Relaxed crystal structures

Sr2CuO2Br2 (I4/mmm), relaxed in r2SCAN+rVV10:
{"group": "I4/mmm", "cell": {"a": 3.97, "c": 17.254}, "sites": [["Sr", "4e", 0, 0, 0.4034], ["Cu", "2a", 0, 0, 0], ["O", "4c", 0, 0.5, 0], ["Br", "4e", 0, 0, 0.1776]]}

La2CuO4 (I4/mmm), relaxed in r2SCAN+rVV10:
{"group": "I4/mmm", "cell": {"a": 3.764, "c": 13.17}, "sites": [["La", "4e", 0, 0, 0.3613], ["Cu", "2a", 0, 0, 0], ["O", "4c", 0, 0.5, 0], ["O", "4e", 0, 0, 0.1845]]}

Y2CuO4 (I4/mmm), relaxed in r2SCAN+rVV10:
{"group": "I4/mmm", "cell": {"a": 3.661, "c": 12.309}, "sites": [["Y", "4e", 0, 0, 0.3621], ["Cu", "2a", 0, 0, 0], ["O", "4c", 0, 0.5, 0], ["O", "4e", 0, 0, 0.1869]]}

Ba2IrO4 (I4/mmm), relaxed in r2SCAN+rVV10:
{"group": "I4/mmm", "cell": {"a": 3.999, "c": 13.292}, "sites": [["Ba", "4e", 0, 0, 0.3545], ["Ir", "2a", 0, 0, 0], ["O", "4c", 0, 0.5, 0], ["O", "4e", 0, 0, 0.1549]]}

Ba2IrO4 (I4/mmm), relaxed in HSE06+D3:
{"group": "I4/mmm", "cell": {"a": 3.966, "c": 13.138}, "sites": [["Ba", "4e", 0, 0, 0.3543], ["Ir", "2a", 0, 0, 0], ["O", "4c", 0, 0.5, 0], ["O", "4e", 0, 0, 0.1547]]}

CuMg2O2Cl2 (I4/mmm), relaxed in r2SCAN+rVV10:
{"group": "I4/mmm", "cell": {"a": 3.692, "c": 15.387}, "sites": [["Mg", "4e", 0, 0, 0.4111], ["Cu", "2a", 0, 0, 0], ["O", "4c", 0, 0.5, 0], ["Cl", "4e", 0, 0, 0.173]]}

CuSc2O4 (I4/mmm), relaxed in r2SCAN+rVV10:
{"group": "I4/mmm", "cell": {"a": 3.643, "c": 11.263}, "sites": [["Sc", "4e", 0, 0, 0.3625], ["Cu", "2a", 0, 0, 0], ["O", "4c", 0, 0.5, 0], ["O", "4e", 0, 0, 0.1936]]}
